Relaxed structures: P63/mmc Ta2GaC(0001) on Fm-3m CdF2(110)

10 cells of Ta2GaC(0001) on 4 of CdF2(110), with [1-100] along [001]; the film is strained by +0.3% and −1.8% in the plane and +0.8% along its normal. The learned potential PET-MAD placed the film on the substrate, for up to three pairs of terminations. DFT then relaxed up to 6 Å on each side of the interface, with the rest of the substrate held and the rest of the film rigid, and the same atoms of each slab alone.

The interface (20 C, 40 Cd, 80 F, 20 Ga and 40 Ta atoms), relaxed in r2SCAN+rVV10:
200
Lattice="0 5.3784 0 -15.2126 0 0 0 0 44.8" pbc="T T F"
F -15.209 1.417 6.918
F -11.406 1.417 6.918
F -7.603 1.417 6.918
F -3.8 1.417 6.918
F -11.412 3.964 6.912
F -7.609 3.964 6.912
F -3.805 3.964 6.912
F -0.002 3.964 6.912
Cd -13.31 2.69 7.109
Cd -9.507 2.69 7.109
Cd -5.704 2.69 7.109
Cd -1.9 2.69 7.109
Cd -11.41 5.378 8.759
Cd -7.607 5.378 8.759
Cd -3.804 5.378 8.759
Cd -0.001 5.378 8.759
F -13.311 1.318 8.891
F -9.508 1.318 8.891
F -5.704 1.318 8.891
F -1.901 1.318 8.891
F -13.313 4.059 8.894
F -9.51 4.059 8.894
F -5.707 4.059 8.894
F -1.903 4.059 8.894
F -11.411 1.342 10.74
F -7.607 1.342 10.74
F -3.804 1.342 10.74
F -0.001 1.342 10.74
F -11.411 4.034 10.739
F -7.608 4.034 10.739
F -3.805 4.034 10.739
F -0.002 4.034 10.739
Cd -13.312 2.689 10.775
Cd -9.509 2.689 10.775
Cd -5.706 2.689 10.775
Cd -1.903 2.689 10.775
Cd -11.409 0 12.641
Cd -7.606 0 12.641
Cd -3.803 0 12.641
Cd 0 0 12.641
F -13.311 1.345 12.641
F -9.508 1.345 12.641
F -5.705 1.345 12.641
F -1.902 1.345 12.641
F -13.311 4.034 12.641
F -9.508 4.034 12.641
F -5.705 4.034 12.641
F -1.902 4.034 12.641
F -11.409 1.345 14.542
F -7.606 1.345 14.542
F -3.803 1.345 14.542
F 0 1.345 14.542
Cd -13.311 2.689 14.542
Cd -9.508 2.689 14.542
Cd -5.705 2.689 14.542
Cd -1.902 2.689 14.542
F -11.409 4.034 14.542
F -7.606 4.034 14.542
F -3.803 4.034 14.542
F 0 4.034 14.542
Cd -11.409 0 16.444
Cd -7.606 0 16.444
Cd -3.803 0 16.444
Cd 0 0 16.444
F -13.311 1.345 16.444
F -9.508 1.345 16.444
F -5.705 1.345 16.444
F -1.902 1.345 16.444
F -13.311 4.034 16.444
F -9.508 4.034 16.444
F -5.705 4.034 16.444
F -1.902 4.034 16.444
F -11.409 1.345 18.345
F -7.606 1.345 18.345
F -3.803 1.345 18.345
F 0 1.345 18.345
Cd -13.311 2.689 18.345
Cd -9.508 2.689 18.345
Cd -5.705 2.689 18.345
Cd -1.902 2.689 18.345
F -11.409 4.034 18.345
F -7.606 4.034 18.345
F -3.803 4.034 18.345
F 0 4.034 18.345
F -13.305 1.353 20.243
F -5.711 1.36 20.247
F -9.507 4.012 20.241
Cd -11.415 5.346 20.213
Cd -15.203 5.373 20.218
Cd -7.6 5.351 20.215
Cd -3.813 5.377 20.22
F -9.509 1.319 20.282
F -1.901 1.342 20.262
F -13.358 4.035 20.291
F -5.659 4.041 20.294
F -1.902 4.045 20.294
F -15.17 1.317 22.123
F -3.844 1.328 22.124
Cd -9.505 2.588 22.14
Cd -1.901 2.678 22.106
F -11.391 3.862 22.079
F -7.627 3.882 22.087
F -11.487 1.169 22.179
F -7.529 1.184 22.182
Cd -13.279 2.674 22.154
Cd -5.737 2.688 22.159
F -3.781 4.001 22.306
F -0.018 3.99 22.304
Cd -10.833 5.212 23.909
Cd -8.172 5.234 23.921
Cd -15.089 0.127 24.002
Cd -3.921 0.139 24.003
F -1.894 1.639 24.112
F -13.694 2.047 24.337
F -5.326 2.047 24.335
F -12.884 4.457 24.316
F -6.126 4.454 24.317
F -10.949 2.315 24.395
F -8.066 2.334 24.403
F -1.905 3.806 25.057
Ta -1.902 1.867 26.275
Ta -14.093 1.891 26.369
Ta -11.012 1.945 26.353
Ta -8.005 1.944 26.357
Ta -4.923 1.888 26.37
Ta -12.591 4.589 26.407
Ta -6.422 4.59 26.408
Ta -3.36 4.572 26.543
Ta -0.445 4.571 26.543
Ta -9.512 4.656 26.47
C -12.555 1 27.584
C -9.508 1.044 27.627
C -6.462 1.001 27.586
C -3.418 1.014 27.639
C -0.387 1.015 27.637
C -14.082 3.665 27.63
C -11.06 3.706 27.609
C -7.957 3.709 27.602
C -4.936 3.665 27.629
C -1.902 3.593 27.714
Ta -14.055 0.095 28.89
Ta -11.033 0.113 28.861
Ta -7.982 0.11 28.863
Ta -4.965 0.096 28.891
Ta -1.902 0.1 28.919
Ta -3.429 2.75 28.903
Ta -0.376 2.75 28.905
Ta -12.552 2.779 28.855
Ta -9.507 2.805 28.859
Ta -6.467 2.779 28.855
Ga -14.072 1.866 31.053
Ga -11.029 1.866 31.053
Ga -7.987 1.866 31.053
Ga -4.944 1.866 31.053
Ga -1.902 1.866 31.053
Ga -12.551 4.556 31.053
Ga -9.508 4.556 31.053
Ga -6.466 4.556 31.053
Ga -3.423 4.556 31.053
Ga -0.381 4.556 31.053
Ta -14.072 0.099 33.215
Ta -11.029 0.099 33.215
Ta -7.987 0.099 33.215
Ta -4.944 0.099 33.215
Ta -1.902 0.099 33.215
Ta -12.551 2.788 33.215
Ta -9.508 2.788 33.215
Ta -6.466 2.788 33.215
Ta -3.423 2.788 33.215
Ta -0.381 2.788 33.215
C -12.549 0.998 34.484
C -9.506 0.998 34.484
C -6.464 0.998 34.484
C -3.421 0.998 34.484
C -0.379 0.998 34.484
C -14.07 3.687 34.484
C -11.028 3.687 34.484
C -7.985 3.687 34.484
C -4.943 3.687 34.484
C -1.9 3.687 34.484
Ta -14.071 1.903 35.733
Ta -11.028 1.903 35.733
Ta -7.986 1.903 35.733
Ta -4.943 1.903 35.733
Ta -1.901 1.903 35.733
Ta -12.549 4.592 35.733
Ta -9.507 4.592 35.733
Ta -6.464 4.592 35.733
Ta -3.422 4.592 35.733
Ta -0.379 4.592 35.733
Ga -14.07 0.107 37.873
Ga -11.028 0.107 37.873
Ga -7.985 0.107 37.873
Ga -4.943 0.107 37.873
Ga -1.9 0.107 37.873
Ga -12.549 2.797 37.873
Ga -9.506 2.797 37.873
Ga -6.464 2.797 37.873
Ga -3.421 2.797 37.873
Ga -0.379 2.797 37.873

The strained slab of P63/mmc Ta2GaC(0001) alone (20 C, 20 Ga and 40 Ta atoms), relaxed in r2SCAN+rVV10:
80
Lattice="0 5.3784 0 -15.2126 0 0 0 0 25.6" pbc="T T F"
Ta -14.061 1.802 7.11
Ta -11.019 1.802 7.11
Ta -7.976 1.802 7.11
Ta -4.934 1.802 7.11
Ta -1.891 1.802 7.11
Ta -12.54 4.491 7.11
Ta -9.498 4.491 7.11
Ta -6.455 4.491 7.11
Ta -3.412 4.491 7.11
Ta -0.37 4.491 7.11
C -12.54 0.904 8.3
C -9.498 0.904 8.3
C -6.455 0.904 8.3
C -3.412 0.904 8.299
C -0.37 0.904 8.3
C -14.061 3.594 8.299
C -11.019 3.594 8.299
C -7.976 3.594 8.3
C -4.934 3.594 8.3
C -1.891 3.594 8.3
Ta -14.061 0.006 9.554
Ta -11.019 0.006 9.554
Ta -7.976 0.006 9.554
Ta -4.934 0.006 9.554
Ta -1.891 0.006 9.554
Ta -12.54 2.695 9.554
Ta -9.498 2.695 9.554
Ta -6.455 2.695 9.554
Ta -3.412 2.695 9.554
Ta -0.37 2.695 9.554
Ga -14.061 1.778 11.73
Ga -11.019 1.778 11.73
Ga -7.976 1.778 11.73
Ga -4.934 1.778 11.73
Ga -1.891 1.778 11.73
Ga -12.54 4.467 11.73
Ga -9.498 4.467 11.73
Ga -6.455 4.467 11.73
Ga -3.412 4.467 11.73
Ga -0.37 4.467 11.73
Ta -14.061 0.01 13.893
Ta -11.019 0.01 13.893
Ta -7.976 0.01 13.893
Ta -4.934 0.01 13.893
Ta -1.891 0.01 13.893
Ta -12.54 2.699 13.893
Ta -9.498 2.699 13.893
Ta -6.455 2.699 13.893
Ta -3.412 2.699 13.893
Ta -0.37 2.699 13.893
C -12.538 0.91 15.162
C -9.496 0.91 15.162
C -6.453 0.91 15.162
C -3.411 0.91 15.162
C -0.368 0.91 15.162
C -14.06 3.599 15.162
C -11.017 3.599 15.162
C -7.974 3.599 15.162
C -4.932 3.599 15.162
C -1.889 3.599 15.162
Ta -14.06 1.814 16.41
Ta -11.018 1.814 16.41
Ta -7.975 1.814 16.41
Ta -4.932 1.814 16.41
Ta -1.89 1.814 16.41
Ta -12.539 4.503 16.41
Ta -9.496 4.503 16.41
Ta -6.454 4.503 16.41
Ta -3.411 4.503 16.41
Ta -0.369 4.503 16.41
Ga -14.059 0.019 18.55
Ga -11.017 0.019 18.55
Ga -7.974 0.019 18.55
Ga -4.932 0.019 18.55
Ga -1.889 0.019 18.55
Ga -12.538 2.708 18.55
Ga -9.496 2.708 18.55
Ga -6.453 2.708 18.55
Ga -3.411 2.708 18.55
Ga -0.368 2.708 18.55

The interface (20 C, 40 Cd, 80 F, 20 Ga and 40 Ta atoms), relaxed in r2SCAN+rVV10:
200
Lattice="0 5.3784 0 -15.2126 0 0 0 0 44.8" pbc="T T F"
F -15.209 1.417 6.891
F -11.406 1.417 6.891
F -7.603 1.417 6.891
F -3.8 1.417 6.891
F -11.412 3.964 6.885
F -7.609 3.964 6.885
F -3.805 3.964 6.885
F -0.002 3.964 6.885
Cd -13.31 2.69 7.082
Cd -9.507 2.69 7.082
Cd -5.704 2.69 7.082
Cd -1.9 2.69 7.082
Cd -11.41 5.378 8.732
Cd -7.607 5.378 8.732
Cd -3.804 5.378 8.732
Cd -0.001 5.378 8.732
F -13.311 1.318 8.864
F -9.508 1.318 8.864
F -5.704 1.318 8.864
F -1.901 1.318 8.864
F -13.313 4.059 8.867
F -9.51 4.059 8.867
F -5.707 4.059 8.867
F -1.903 4.059 8.867
F -11.411 1.342 10.713
F -7.607 1.342 10.713
F -3.804 1.342 10.713
F -0.001 1.342 10.713
Cd -13.312 2.689 10.748
Cd -9.509 2.689 10.748
Cd -5.706 2.689 10.748
Cd -1.903 2.689 10.748
F -11.411 4.034 10.712
F -7.608 4.034 10.712
F -3.805 4.034 10.712
F -0.002 4.034 10.712
Cd -11.409 0 12.614
Cd -7.606 0 12.614
Cd -3.803 0 12.614
Cd 0 0 12.614
F -13.311 1.345 12.614
F -9.508 1.345 12.614
F -5.705 1.345 12.614
F -1.902 1.345 12.614
F -13.311 4.034 12.614
F -9.508 4.034 12.614
F -5.705 4.034 12.614
F -1.902 4.034 12.614
F -11.409 1.345 14.515
F -7.606 1.345 14.515
F -3.803 1.345 14.515
F 0 1.345 14.515
Cd -13.311 2.689 14.515
Cd -9.508 2.689 14.515
Cd -5.705 2.689 14.515
Cd -1.902 2.689 14.515
F -11.409 4.034 14.515
F -7.606 4.034 14.515
F -3.803 4.034 14.515
F 0 4.034 14.515
Cd -11.409 0 16.417
Cd -7.606 0 16.417
Cd -3.803 0 16.417
Cd 0 0 16.417
F -13.311 1.345 16.417
F -9.508 1.345 16.417
F -5.705 1.345 16.417
F -1.902 1.345 16.417
F -13.311 4.034 16.417
F -9.508 4.034 16.417
F -5.705 4.034 16.417
F -1.902 4.034 16.417
F -11.409 1.345 18.318
F -7.606 1.345 18.318
F -3.803 1.345 18.318
F 0 1.345 18.318
Cd -13.311 2.689 18.318
Cd -9.508 2.689 18.318
Cd -5.705 2.689 18.318
Cd -1.902 2.689 18.318
F -11.409 4.034 18.318
F -7.606 4.034 18.318
F -3.803 4.034 18.318
F 0 4.034 18.318
F -1.849 1.293 20.102
F -9.443 4.023 20.132
Cd -11.423 0.022 20.245
Cd -3.812 0.017 20.245
Cd -7.63 0.052 20.222
F -13.341 1.273 20.242
F -9.578 1.352 20.234
F -5.692 1.433 20.2
F -13.274 3.96 20.226
F -2.014 3.964 20.245
Cd -0.009 5.294 20.218
F -5.688 4.122 20.268
F -7.825 1.53 22.078
Cd -1.885 2.463 22.06
Cd -13.479 2.617 22.136
Cd -9.555 2.821 22.128
Cd -5.942 2.804 22.098
F -0.217 3.838 22.087
F -0.004 1.164 22.194
F -11.493 1.789 22.235
F -7.643 4.216 22.24
F -10.546 4.728 22.232
F -2.804 0.396 22.252
F -3.881 3.063 22.486
F -5.495 0.588 22.6
F -13.173 4.759 22.684
Cd -7.311 0.461 24.018
Cd -15.088 5.087 23.966
Cd -3.883 0.812 24.079
Cd -11.538 5.273 24.064
F -13.361 1.711 24.485
F -10.066 1.67 24.559
F -1.272 1.651 24.561
F -5.751 4.067 24.611
F -8.858 4.185 24.638
F -2.553 4.258 24.655
Ga -7.208 1.531 26.361
Ga -10.212 1.621 26.44
Ga -4.215 1.577 26.421
Ga -1.191 1.612 26.444
Ga -13.328 1.699 26.396
Ga -14.826 4.348 26.369
Ga -11.815 4.361 26.386
Ga -8.747 4.201 26.493
Ga -5.688 4.166 26.479
Ga -2.666 4.216 26.491
Ta -14.837 2.515 28.511
Ta -11.788 2.509 28.505
Ta -5.711 2.431 28.565
Ta -8.738 2.459 28.554
Ta -2.668 2.466 28.568
Ta -7.222 5.146 28.561
Ta -4.193 5.149 28.566
Ta -13.316 5.199 28.552
Ta -10.262 5.178 28.558
Ta -1.149 5.183 28.552
C -14.839 0.722 29.78
C -11.789 0.718 29.779
C -8.744 0.686 29.807
C -5.708 0.67 29.822
C -2.668 0.687 29.809
C -13.312 3.403 29.771
C -10.271 3.384 29.788
C -7.23 3.363 29.81
C -4.187 3.363 29.81
C -1.139 3.392 29.793
Ta -13.312 1.621 31.033
Ta -10.278 1.603 31.048
Ta -14.83 4.301 31.047
Ta -11.796 4.297 31.047
Ta -7.232 1.579 31.064
Ta -4.185 1.579 31.066
Ta -1.134 1.604 31.051
Ta -8.755 4.277 31.058
Ta -5.708 4.263 31.061
Ta -2.659 4.279 31.06
Ga -14.836 2.507 33.207
Ga -11.793 2.507 33.207
Ga -8.751 2.507 33.207
Ga -5.708 2.507 33.207
Ga -2.666 2.507 33.207
Ga -13.314 5.197 33.207
Ga -10.272 5.197 33.207
Ga -7.229 5.197 33.207
Ga -4.187 5.197 33.207
Ga -1.144 5.197 33.207
Ta -13.312 1.593 35.349
Ta -10.27 1.593 35.349
Ta -7.227 1.593 35.349
Ta -4.185 1.593 35.349
Ta -1.142 1.593 35.349
Ta -14.834 4.282 35.349
Ta -11.791 4.282 35.349
Ta -8.748 4.282 35.349
Ta -5.706 4.282 35.349
Ta -2.663 4.282 35.349
C -14.831 0.691 36.608
C -11.788 0.691 36.608
C -8.746 0.691 36.608
C -5.703 0.691 36.608
C -2.661 0.691 36.608
C -13.31 3.38 36.608
C -10.267 3.38 36.608
C -7.225 3.38 36.608
C -4.182 3.38 36.608
C -1.14 3.38 36.608
Ta -14.831 2.485 37.886
Ta -11.789 2.485 37.886
Ta -8.746 2.485 37.886
Ta -5.704 2.485 37.886
Ta -2.661 2.485 37.886
Ta -13.31 5.174 37.886
Ta -10.267 5.174 37.886
Ta -7.225 5.174 37.886
Ta -4.182 5.174 37.886
Ta -1.14 5.174 37.886

The strained slab of P63/mmc Ta2GaC(0001) alone (20 C, 20 Ga and 40 Ta atoms), relaxed in r2SCAN+rVV10:
80
Lattice="0 5.3784 0 -15.2126 0 0 0 0 25.6" pbc="T T F"
Ga -13.33 1.574 7.019
Ga -10.288 1.574 7.019
Ga -7.245 1.574 7.019
Ga -4.203 1.574 7.019
Ga -1.16 1.574 7.019
Ga -14.852 4.263 7.019
Ga -11.809 4.263 7.019
Ga -8.767 4.263 7.019
Ga -5.724 4.263 7.019
Ga -2.682 4.263 7.019
Ta -14.852 2.507 9.228
Ta -11.809 2.507 9.228
Ta -8.767 2.507 9.228
Ta -5.724 2.507 9.228
Ta -2.682 2.507 9.228
Ta -13.331 5.196 9.228
Ta -10.288 5.196 9.228
Ta -7.246 5.196 9.228
Ta -4.203 5.196 9.228
Ta -1.161 5.196 9.228
C -14.852 0.723 10.469
C -11.809 0.723 10.469
C -8.767 0.723 10.469
C -5.724 0.723 10.469
C -2.682 0.723 10.469
C -13.331 3.412 10.469
C -10.288 3.412 10.469
C -7.246 3.412 10.469
C -4.203 3.412 10.469
C -1.161 3.412 10.469
Ta -13.331 1.626 11.716
Ta -10.288 1.626 11.716
Ta -7.245 1.626 11.716
Ta -4.203 1.626 11.716
Ta -1.161 1.626 11.716
Ta -14.852 4.315 11.716
Ta -11.809 4.315 11.716
Ta -8.767 4.315 11.716
Ta -5.724 4.315 11.716
Ta -2.682 4.315 11.716
Ga -14.853 2.534 13.871
Ga -11.81 2.534 13.871
Ga -8.768 2.534 13.871
Ga -5.725 2.534 13.871
Ga -2.683 2.534 13.871
Ga -13.332 5.223 13.871
Ga -10.289 5.223 13.871
Ga -7.246 5.223 13.871
Ga -4.204 5.223 13.871
Ga -1.161 5.223 13.871
Ta -13.329 1.62 16.013
Ta -10.287 1.62 16.013
Ta -7.244 1.62 16.013
Ta -4.202 1.62 16.013
Ta -1.159 1.62 16.013
Ta -14.851 4.309 16.013
Ta -11.808 4.309 16.013
Ta -8.766 4.309 16.013
Ta -5.723 4.309 16.013
Ta -2.681 4.309 16.013
C -14.848 0.718 17.272
C -11.806 0.718 17.272
C -8.763 0.718 17.272
C -5.721 0.718 17.272
C -2.678 0.718 17.272
C -13.327 3.407 17.272
C -10.284 3.407 17.272
C -7.242 3.407 17.272
C -4.199 3.407 17.272
C -1.157 3.407 17.272
Ta -14.848 2.512 18.55
Ta -11.806 2.512 18.55
Ta -8.763 2.512 18.55
Ta -5.721 2.512 18.55
Ta -2.678 2.512 18.55
Ta -13.327 5.201 18.55
Ta -10.285 5.201 18.55
Ta -7.242 5.201 18.55
Ta -4.2 5.201 18.55
Ta -1.157 5.201 18.55
